Relaxed surfaces of Y4AgSi3Ge2 (R-3m)

Miller indices refer to the conventional cell with roughly a = 8.3 Å, c = 22.5 Å. A slab's termination, or an adsorbate's site, needn't be the most stable one. Unless it was free, the lattice is the bulk crystal's, which may come from another functional.

A (20-25) slab (8 Ag, 16 Ge, 24 Si and 32 Y atoms), relaxed in r2SCAN:
80
Lattice="8.2945 0 0 -4.1472 19.0801 0 0 0 24.6813" pbc="T T F"
Si 4.147 5.682 7.761
Si -2.011 15.165 7.751
Si 2.011 15.168 7.752
Ag 0 5.689 7.902
Ge -2.057 10.867 7.948
Ge 2.057 10.866 7.946
Ge -0.001 1.456 7.956
Y 4.146 12.943 8.011
Y 0 12.98 8.042
Ge 4.147 1.217 8.168
Y 2.188 3.338 8.214
Y 6.106 3.339 8.213
Y 0 8.938 8.328
Y 4.147 8.896 8.33
Y -2.151 18.462 8.31
Y 2.15 18.461 8.31
Si -0.001 16.073 8.434
Si 2.18 6.583 8.582
Si 6.113 6.581 8.583
Ag 4.148 16.079 8.558
Ag 0 17.653 10.388
Si 2.12 7.909 10.537
Si 6.174 7.909 10.537
Si 4.147 17.575 10.54
Y -2.072 15.151 10.844
Y 2.073 15.15 10.844
Y 4.147 5.667 10.92
Y -2.052 11.174 10.899
Y 2.052 11.174 10.898
Ge 4.147 13.129 10.891
Ge 0 13.184 10.904
Y 0 1.623 11.01
Ge 2.076 3.641 10.999
Ge 6.217 3.642 10.999
Y 0 5.597 10.952
Y 4.147 1.681 11.067
Si 4.147 8.82 11.312
Si -2.127 18.347 11.433
Si 2.127 18.347 11.432
Ag 0 8.727 11.471
Si 2.021 0.733 13.25
Si 6.274 0.733 13.248
Ag 4.147 10.353 13.211
Si 0 10.26 13.369
Y 0 17.399 13.615
Y 4.147 13.483 13.73
Ge -2.07 15.438 13.683
Ge 2.071 15.439 13.682
Y 4.147 17.457 13.672
Y 2.075 3.93 13.837
Y 6.22 3.929 13.838
Ge 4.147 5.896 13.777
Ge 0 5.951 13.791
Y 2.095 7.906 13.783
Y 6.199 7.906 13.783
Y 0.001 13.413 13.761
Si 0 1.505 14.141
Si -2.027 11.171 14.145
Si 2.027 11.171 14.145
Ag 4.148 1.427 14.293
Ag 0 3.001 16.123
Si -1.966 12.499 16.098
Si 1.967 12.498 16.099
Si 4.148 3.007 16.247
Y 1.997 0.619 16.371
Y 6.298 0.618 16.371
Y 4.147 10.142 16.353
Y 0 10.184 16.351
Y -1.958 15.741 16.468
Y 1.959 15.742 16.468
Ge 0 17.864 16.514
Y 4.147 6.1 16.64
Y 0.001 6.137 16.67
Ge 2.09 8.214 16.735
Ge 6.205 8.213 16.734
Ge 4.148 17.624 16.725
Ag 4.148 13.391 16.779
Si 2.137 3.912 16.929
Si 6.158 3.915 16.931
Si 0.001 13.398 16.92

A (10-14) slab (6 Ag, 12 Ge, 18 Si and 24 Y atoms), relaxed in r2SCAN with the first 24 atoms held:
60
Lattice="8.2945 0 0 0 12.1207 0 0 0 28.507" pbc="T T F"
Si 2.123 4.799 12.052
Si 6.171 4.799 12.052
Y 2.056 1.533 12.326
Y 6.238 1.533 12.326
Ge 0 11.736 12.828
Ge 4.147 11.736 12.828
Y 2.056 9.819 13.33
Y 6.238 9.819 13.33
Si 2.123 6.553 13.604
Si 6.171 6.553 13.604
Si 4.147 7.569 14.201
Ag 0 7.539 14.333
Y 0 4.347 14.509
Y 4.147 4.395 14.479
Ge 2.074 2.454 15.029
Ge 6.221 2.454 15.029
Y 4.147 0.56 15.55
Y 0 0.512 15.579
Ag 4.147 9.489 15.726
Si 0 9.459 15.858
Si 2.024 10.475 16.455
Si 6.27 10.475 16.455
Y 2.091 7.209 16.728
Y 6.203 7.209 16.728
Y 6.238 7.687 8.043
Y 2.068 7.763 7.982
Ge 4.144 5.899 8.208
Si 2.027 10.599 8.33
Ge 0.012 5.842 8.357
Y 2.125 4.075 9.064
Y 6.172 4.075 9.089
Si 2.016 0.738 9.155
Si 6.269 0.884 9.194
Si 0.004 1.801 9.743
Ag 4.103 1.848 9.914
Y 4.305 10.902 10.103
Y 8.122 10.924 10.142
Ge 6.209 8.852 10.544
Ge 2.065 9.026 10.505
Y 4.126 6.925 11.144
Y 0.015 6.986 11.117
Ag 0.013 3.757 11.335
Si 4.137 3.746 11.495
Ge 8.285 5.352 17.222
Ge 4.185 5.187 17.365
Y 1.935 3.326 17.682
Y 6.361 3.292 17.722
Si 2.017 0.113 18.019
Si 6.237 0.095 18.011
Si 8.258 0.984 18.701
Ag 4.136 1.26 18.688
Y 4.184 10.085 18.786
Y 8.282 10.076 18.765
Si 4.163 3.64 19.547
Ge 2.092 8.349 19.497
Ge 6.258 8.232 19.569
Y 0.138 6.339 19.87
Y 4.107 6.474 19.978
Ag 0.345 2.902 20.214
Si 2.222 4.451 20.603

A (0001) slab (4 Ag, 8 Ge, 12 Si and 16 Y atoms), relaxed in r2SCAN with the first 16 atoms held:
40
Lattice="8.2945 0 0 -4.1472 7.1832 0 0 0 28.1425" pbc="T T F"
Ag 4.147 2.394 12.942
Si -2.024 3.62 12.913
Si 2.024 3.62 12.913
Si 0 7.126 12.913
Ag 0 0 13.036
Si 0 2.452 13.064
Si -2.024 5.957 13.064
Si 2.024 5.957 13.064
Y 2.091 1.207 15.131
Y 6.203 1.207 15.131
Y 0 4.789 15.078
Y 4.147 4.769 15.131
Ge 0 0 16.703
Ge 4.147 0 16.703
Ge -2.074 3.592 16.703
Ge 2.074 3.592 16.703
Y 0 0 7.849
Y 4.147 0.067 7.848
Y 2.132 3.558 7.848
Y 6.163 3.558 7.848
Ge 0 2.403 9.185
Ge -2.066 5.982 9.185
Ge 2.066 5.982 9.185
Ge 4.147 2.394 9.342
Y 2.041 1.178 10.926
Y 6.253 1.178 10.926
Y 4.147 4.826 10.926
Y 0 4.789 10.954
Y 4.147 2.394 18.219
Y 0 2.358 18.343
Y -2.105 6.004 18.343
Y 2.105 6.004 18.343
Si 4.147 0.113 20.22
Si 2.171 3.535 20.22
Si 6.123 3.535 20.22
Si 2.155 1.244 20.322
Si 6.139 1.244 20.322
Si 4.147 4.695 20.322
Ag 0 4.789 20.348
Ag 0 0 20.42

A (10-11) slab (4 Ag, 8 Ge, 12 Si and 16 Y atoms), relaxed in r2SCAN with the first 16 atoms held:
40
Lattice="8.2945 0 0 -4.1472 7.8047 0 0 0 28.5154" pbc="T T F"
Si 0 0.789 12.145
Ag 4.147 0.69 12.237
Y 2.091 3.138 12.695
Y 6.203 3.138 12.695
Ge 0 5.004 13.362
Ge 4.147 5.004 13.362
Y -2.091 6.871 14.029
Y 2.091 6.871 14.029
Ag 0 1.514 14.487
Si 4.147 1.415 14.579
Si 2.123 1.917 15.645
Si 6.171 1.917 15.645
Y 0 4.249 16.142
Y 4.147 4.192 16.139
Ge -2.074 6.106 16.78
Ge 2.074 6.106 16.78
Si 4.147 7.201 7.556
Ag 0 7.107 7.885
Si -2.246 7.361 8.833
Si 2.246 7.361 8.833
Y 0 1.931 9.414
Y 4.147 1.936 9.389
Ge 2.088 3.862 9.758
Ge 6.206 3.862 9.758
Y 0 5.718 10.591
Y 4.147 5.768 10.575
Si 2.033 0.311 11.058
Si 6.261 0.311 11.058
Y 4.147 0.228 17.429
Y 0 0.178 17.457
Si 2.12 2.513 17.922
Si 6.175 2.513 17.922
Si 4.147 3.051 19.059
Ag 0 2.987 19.19
Y -2.144 5.34 19.48
Y 2.144 5.34 19.48
Ge 0 7.064 20.338
Ge 4.147 7.266 20.348
Y 2.168 1.203 20.532
Y 6.126 1.203 20.532
